Relaxed structures from a DFT study of Si2H6 adsorbed on Ni/Si-terminated NiSi(010) (axes b < a < c)

They can include metastable forms and reference structures, such as a clean host or a free molecule. Learned potentials proposed many of the starting structures, and made any amorphous part.

A slab (H6Ni40Si42), relaxed in rev-vdW-DF2 with the first 32 atoms held:
88
Lattice="11.2008 0 0 -5.6004 10.3126 0 0 0 25" pbc="T T F"
Ni 1.742 0.04 6
Ni 7.342 0.04 6
Si -0.473 0.931 6
Si 5.128 0.931 6
Ni 1.058 2.618 6
Ni 6.659 2.618 6
Si 3.273 3.509 6
Si 8.873 3.509 6
Ni 1.742 5.196 6
Ni 7.343 5.196 6
Si -0.473 6.087 6
Si 5.128 6.087 6
Ni 1.058 7.774 6
Ni 6.659 7.774 6
Si -2.328 8.666 6
Si 3.273 8.666 6
Si 2.328 1.647 7.682
Si 7.928 1.647 7.682
Ni -1.058 2.538 7.682
Ni 4.542 2.538 7.682
Si 0.473 4.225 7.682
Si 6.073 4.225 7.682
Ni -1.742 5.117 7.682
Ni 3.858 5.117 7.682
Si -3.273 6.803 7.682
Si 2.328 6.803 7.682
Ni -1.058 7.695 7.682
Ni 4.542 7.695 7.682
Si 0.473 9.382 7.682
Si 6.073 9.382 7.682
Ni -1.742 10.273 7.682
Ni 3.858 10.273 7.682
Si -0.44 0.919 9.32
Ni 1.073 2.628 9.338
Si 8.844 3.536 9.328
Ni 1.747 5.203 9.345
Si 3.242 8.684 9.328
Ni 1.755 0.045 9.354
Ni 7.331 0.068 9.38
Si 5.128 0.96 9.357
Ni 6.654 2.643 9.354
Si 3.278 3.507 9.357
Ni 7.344 5.21 9.352
Si -0.478 6.099 9.358
Si 5.155 6.072 9.35
Ni 1.047 7.787 9.355
Ni 6.667 7.78 9.377
Si -2.33 8.664 9.361
Ni -1.052 2.54 10.899
Si 0.473 4.229 11.014
Ni 3.882 5.104 11.016
Si 2.347 6.787 11.023
Ni 4.53 7.71 10.962
Si 0.463 9.353 11.041
Si 6.051 9.397 11.031
Ni -1.733 10.294 11.029
Ni 3.871 10.3 10.999
Si 2.303 1.642 11.051
Si 7.926 1.698 11.07
Ni 4.531 2.543 11.086
Si 6.115 4.184 11.1
Ni -1.734 5.124 11.051
Si -3.295 6.747 11.091
Ni -1.093 7.699 11.06
Ni 7.375 0.065 12.543
Ni 1.689 0.092 12.595
Si 5.268 0.9 12.62
Ni 0.991 2.664 12.582
Si 8.971 3.45 12.646
Ni 1.737 5.236 12.574
Si 5.153 6.108 12.614
Ni 1.094 7.799 12.575
Ni 6.62 7.815 12.564
Si 3.228 8.634 12.641
Si -2.452 8.678 12.645
Si -0.463 0.923 12.68
Si 3.132 3.481 12.655
Si -0.377 6.075 12.672
Ni 6.754 2.654 12.832
Ni 7.324 5.161 12.785
H 7.675 5.534 14.305
H 6.266 2.572 14.366
Si 6.885 4.081 14.778
H 3.771 4.384 15.522
H 7.974 3.624 15.697
Si 5.075 4.853 16.084
H 5.07 6.346 16.145
H 5.219 4.305 17.468

A slab (H6Ni40Si42), relaxed in rev-vdW-DF2 with the first 32 atoms held:
88
Lattice="11.2008 0 0 -5.6004 10.3126 0 0 0 25" pbc="T T F"
Ni 1.742 0.04 6
Ni 7.342 0.04 6
Si -0.473 0.931 6
Si 5.128 0.931 6
Ni 1.058 2.618 6
Ni 6.659 2.618 6
Si 3.273 3.509 6
Si 8.873 3.509 6
Ni 1.742 5.196 6
Ni 7.343 5.196 6
Si -0.473 6.087 6
Si 5.128 6.087 6
Ni 1.058 7.774 6
Ni 6.659 7.774 6
Si -2.328 8.666 6
Si 3.273 8.666 6
Si 2.328 1.647 7.682
Si 7.928 1.647 7.682
Ni -1.058 2.538 7.682
Ni 4.542 2.538 7.682
Si 0.473 4.225 7.682
Si 6.073 4.225 7.682
Ni -1.742 5.117 7.682
Ni 3.858 5.117 7.682
Si -3.273 6.803 7.682
Si 2.328 6.803 7.682
Ni -1.058 7.695 7.682
Ni 4.542 7.695 7.682
Si 0.473 9.382 7.682
Si 6.073 9.382 7.682
Ni -1.742 10.273 7.682
Ni 3.858 10.273 7.682
Si -0.44 0.919 9.32
Ni 1.073 2.628 9.338
Si 8.844 3.536 9.328
Ni 1.747 5.204 9.345
Si 3.241 8.684 9.328
Ni 1.755 0.045 9.354
Ni 7.331 0.068 9.38
Si 5.128 0.96 9.357
Ni 6.654 2.643 9.354
Si 3.278 3.507 9.357
Ni 7.344 5.21 9.352
Si -0.477 6.099 9.357
Si 5.155 6.072 9.35
Ni 1.047 7.787 9.355
Ni 6.667 7.78 9.376
Si -2.33 8.665 9.361
Ni -1.052 2.54 10.899
Si 0.473 4.229 11.013
Ni 3.883 5.104 11.018
Si 2.348 6.787 11.023
Ni 4.53 7.71 10.962
Si 0.463 9.353 11.041
Si 6.051 9.397 11.03
Ni -1.732 10.295 11.03
Ni 3.871 10.301 10.999
Si 2.302 1.642 11.051
Si 7.926 1.699 11.07
Ni 4.53 2.544 11.086
Si 6.115 4.183 11.1
Ni -1.734 5.124 11.05
Si -3.294 6.748 11.09
Ni -1.093 7.699 11.06
Ni 7.375 0.066 12.544
Ni 1.69 0.092 12.595
Si 5.269 0.901 12.62
Ni 0.991 2.664 12.582
Si 8.972 3.449 12.646
Ni 1.737 5.236 12.573
Si 5.155 6.109 12.613
Ni 1.093 7.8 12.575
Ni 6.621 7.816 12.563
Si 3.227 8.634 12.641
Si -2.451 8.679 12.645
Si -0.463 0.923 12.68
Si 3.131 3.481 12.654
Si -0.377 6.075 12.671
Ni 6.754 2.656 12.833
Ni 7.326 5.162 12.783
H 7.682 5.536 14.3
H 6.259 2.582 14.367
Si 6.884 4.088 14.778
H 3.77 4.435 15.508
H 7.971 3.628 15.699
Si 5.079 4.877 16.079
H 5.101 6.369 16.152
H 5.207 4.316 17.46

A slab (H6Ni40Si42), relaxed in rev-vdW-DF2 with the first 32 atoms held:
88
Lattice="11.2008 0 0 -5.6004 10.3126 0 0 0 25" pbc="T T F"
Ni 1.742 0.04 6
Ni 7.342 0.04 6
Si -0.473 0.931 6
Si 5.128 0.931 6
Ni 1.058 2.618 6
Ni 6.659 2.618 6
Si 3.273 3.509 6
Si 8.873 3.509 6
Ni 1.742 5.196 6
Ni 7.343 5.196 6
Si -0.473 6.087 6
Si 5.128 6.087 6
Ni 1.058 7.774 6
Ni 6.659 7.774 6
Si -2.328 8.666 6
Si 3.273 8.666 6
Si 2.328 1.647 7.682
Si 7.928 1.647 7.682
Ni -1.058 2.538 7.682
Ni 4.542 2.538 7.682
Si 0.473 4.225 7.682
Si 6.073 4.225 7.682
Ni -1.742 5.117 7.682
Ni 3.858 5.117 7.682
Si -3.273 6.803 7.682
Si 2.328 6.803 7.682
Ni -1.058 7.695 7.682
Ni 4.542 7.695 7.682
Si 0.473 9.382 7.682
Si 6.073 9.382 7.682
Ni -1.742 10.273 7.682
Ni 3.858 10.273 7.682
Ni 7.346 0.048 9.343
Si -0.446 0.916 9.349
Si 8.842 3.527 9.329
Si -0.439 6.076 9.32
Ni 1.072 7.785 9.337
Si -2.355 8.694 9.329
Ni 1.744 0.054 9.351
Si 5.122 0.94 9.36
Ni 1.066 2.623 9.378
Ni 6.647 2.629 9.356
Si 3.27 3.508 9.361
Ni 1.754 5.202 9.356
Ni 7.331 5.223 9.38
Si 5.128 6.116 9.356
Ni 6.654 7.799 9.351
Si 3.276 8.663 9.354
Ni -1.048 7.698 10.899
Si 7.946 1.627 11.025
Ni -1.072 2.553 10.964
Si 0.449 4.241 11.031
Si 6.06 4.197 11.039
Ni -1.729 5.146 11
Ni 3.864 5.138 11.027
Si 0.483 9.383 11.019
Ni 3.88 10.258 11.012
Si 2.306 1.589 11.092
Ni 4.508 2.541 11.06
Si 2.306 6.808 11.053
Si -3.272 6.857 11.066
Ni 4.527 7.7 11.08
Si 6.109 9.339 11.093
Ni -1.73 10.278 11.06
Ni 7.371 5.223 12.539
Ni 7.345 0.077 12.584
Si -0.447 0.943 12.611
Ni 6.693 2.645 12.574
Ni 1.015 2.656 12.563
Si 3.144 3.52 12.642
Si 8.825 3.482 12.636
Ni 1.69 5.25 12.592
Si 5.261 6.057 12.618
Ni 1.003 7.823 12.589
Si -2.228 8.601 12.649
Si 5.23 0.918 12.673
Si -0.46 6.088 12.677
Si 3.151 8.637 12.684
Ni 1.713 0.007 12.773
Ni 6.745 7.809 12.818
H 2.057 0.344 14.313
H 6.232 7.717 14.333
Si -4.269 9.189 14.772
H 5.736 9.701 15.521
H -1.297 9.151 15.926
H -2.368 6.971 16.078
Si -2.576 8.442 16.234
H -2.956 8.731 17.652

A slab (H6Ni40Si42), relaxed in rev-vdW-DF2 with the first 32 atoms held:
88
Lattice="11.2008 0 0 -5.6004 10.3126 0 0 0 25" pbc="T T F"
Ni 1.742 0.04 6
Ni 7.342 0.04 6
Si -0.473 0.931 6
Si 5.128 0.931 6
Ni 1.058 2.618 6
Ni 6.659 2.618 6
Si 3.273 3.509 6
Si 8.873 3.509 6
Ni 1.742 5.196 6
Ni 7.343 5.196 6
Si -0.473 6.087 6
Si 5.128 6.087 6
Ni 1.058 7.774 6
Ni 6.659 7.774 6
Si -2.328 8.666 6
Si 3.273 8.666 6
Si 2.328 1.647 7.682
Si 7.928 1.647 7.682
Ni -1.058 2.538 7.682
Ni 4.542 2.538 7.682
Si 0.473 4.225 7.682
Si 6.073 4.225 7.682
Ni -1.742 5.117 7.682
Ni 3.858 5.117 7.682
Si -3.273 6.803 7.682
Si 2.328 6.803 7.682
Ni -1.058 7.695 7.682
Ni 4.542 7.695 7.682
Si 0.473 9.382 7.682
Si 6.073 9.382 7.682
Ni -1.742 10.273 7.682
Ni 3.858 10.273 7.682
Si 5.161 0.92 9.32
Ni 6.672 2.629 9.337
Si 3.246 3.538 9.329
Ni 7.346 5.204 9.343
Si -0.446 6.073 9.35
Si -2.359 8.684 9.329
Ni 7.354 0.045 9.356
Ni 1.73 0.067 9.38
Si -0.473 0.96 9.356
Ni 1.054 2.643 9.351
Si 8.876 3.506 9.354
Ni 1.744 5.21 9.352
Si 5.121 6.096 9.361
Ni 1.066 7.779 9.378
Ni 6.647 7.785 9.356
Si 3.27 8.664 9.36
Ni 4.551 2.542 10.9
Si 6.082 4.226 11.02
Ni -1.72 5.101 11.013
Si -3.254 6.784 11.025
Ni -1.072 7.71 10.964
Si 0.449 9.398 11.031
Si 6.06 9.352 11.038
Ni -1.729 10.302 11
Ni 3.864 10.294 11.026
Si 2.327 1.7 11.066
Si 7.906 1.651 11.053
Ni -1.074 2.543 11.08
Si 0.509 4.183 11.093
Ni 3.87 5.121 11.062
Si 2.306 6.744 11.093
Ni 4.507 7.697 11.06
Ni 1.77 0.067 12.539
Ni 7.29 0.094 12.593
Si -0.34 0.898 12.618
Ni 6.602 2.666 12.589
Si 3.369 3.443 12.65
Ni 7.345 5.233 12.583
Si -0.446 6.101 12.609
Ni 1.015 7.813 12.563
Ni 6.694 7.801 12.574
Si -2.375 8.639 12.636
Si 3.144 8.677 12.642
Si 5.139 0.932 12.678
Si 8.749 3.48 12.682
Si 5.23 6.076 12.673
Ni 1.143 2.652 12.818
Ni 1.714 5.162 12.775
H 0.605 2.562 14.323
H 2.049 5.493 14.32
Si 1.307 4.033 14.77
H 0.103 4.549 15.503
H 4.273 3.932 15.933
H 3.13 1.795 16.148
Si 2.97 3.276 16.26
H 2.596 3.621 17.666

A slab (H6Ni40Si42), relaxed in rev-vdW-DF2 with the first 32 atoms held:
88
Lattice="11.2008 0 0 -5.6004 10.3126 0 0 0 25" pbc="T T F"
Ni 1.742 0.04 6
Ni 7.342 0.04 6
Si -0.473 0.931 6
Si 5.128 0.931 6
Ni 1.058 2.618 6
Ni 6.659 2.618 6
Si 3.273 3.509 6
Si 8.873 3.509 6
Ni 1.742 5.196 6
Ni 7.343 5.196 6
Si -0.473 6.087 6
Si 5.128 6.087 6
Ni 1.058 7.774 6
Ni 6.659 7.774 6
Si -2.328 8.666 6
Si 3.273 8.666 6
Si 2.328 1.647 7.682
Si 7.928 1.647 7.682
Ni -1.058 2.538 7.682
Ni 4.542 2.538 7.682
Si 0.473 4.225 7.682
Si 6.073 4.225 7.682
Ni -1.742 5.117 7.682
Ni 3.858 5.117 7.682
Si -3.273 6.803 7.682
Si 2.328 6.803 7.682
Ni -1.058 7.695 7.682
Ni 4.542 7.695 7.682
Si 0.473 9.382 7.682
Si 6.073 9.382 7.682
Ni -1.742 10.273 7.682
Ni 3.858 10.273 7.682
Si -0.443 0.947 9.343
Si 8.875 3.516 9.35
Ni 7.353 5.203 9.341
Si -0.436 6.063 9.329
Si 5.157 6.117 9.32
Ni 1.055 7.787 9.33
Si -2.342 8.701 9.338
Si 3.254 8.667 9.334
Ni 1.748 0.068 9.363
Ni 7.328 0.052 9.362
Si 5.112 0.936 9.363
Ni 1.07 2.627 9.372
Ni 6.651 2.625 9.366
Si 3.256 3.487 9.363
Ni 1.749 5.196 9.37
Ni 6.663 7.808 9.367
Ni 3.863 5.165 10.946
Ni -1.051 7.686 10.931
Si 7.962 1.659 11.02
Ni -1.043 2.549 11.031
Si 6.047 4.236 11.014
Ni -1.693 5.118 11.019
Si -3.247 6.772 11.006
Si 2.323 6.841 11.028
Ni 4.513 7.713 11.031
Si 0.466 9.363 11.033
Ni 3.864 10.274 10.961
Si 2.3 1.618 11.144
Ni 4.514 2.535 11.053
Si 0.511 4.173 11.095
Si 6.074 9.392 11.062
Ni -1.74 10.268 11.093
Ni 6.69 2.686 12.537
Ni 6.673 7.77 12.537
Ni 7.356 0.087 12.557
Si -0.449 0.902 12.615
Si 5.252 0.97 12.644
Si 3.267 3.617 12.618
Ni 7.33 5.229 12.559
Ni 1.749 5.281 12.568
Si 5.186 6.053 12.647
Ni 1.06 7.834 12.602
Si -2.369 8.535 12.628
Si 8.804 3.511 12.658
Si -0.419 6.12 12.659
Si 3.21 8.659 12.7
Ni 1.125 2.619 12.829
Ni -3.886 10.298 12.807
H 4.102 1.325 14.093
H 0.465 3.266 14.213
H -4.131 9.985 14.314
Si 2.697 0.847 14.695
Si 1.373 2.648 15.369
H 3.247 0.031 15.834
H 2.061 3.838 15.948
H 0.291 2.178 16.294
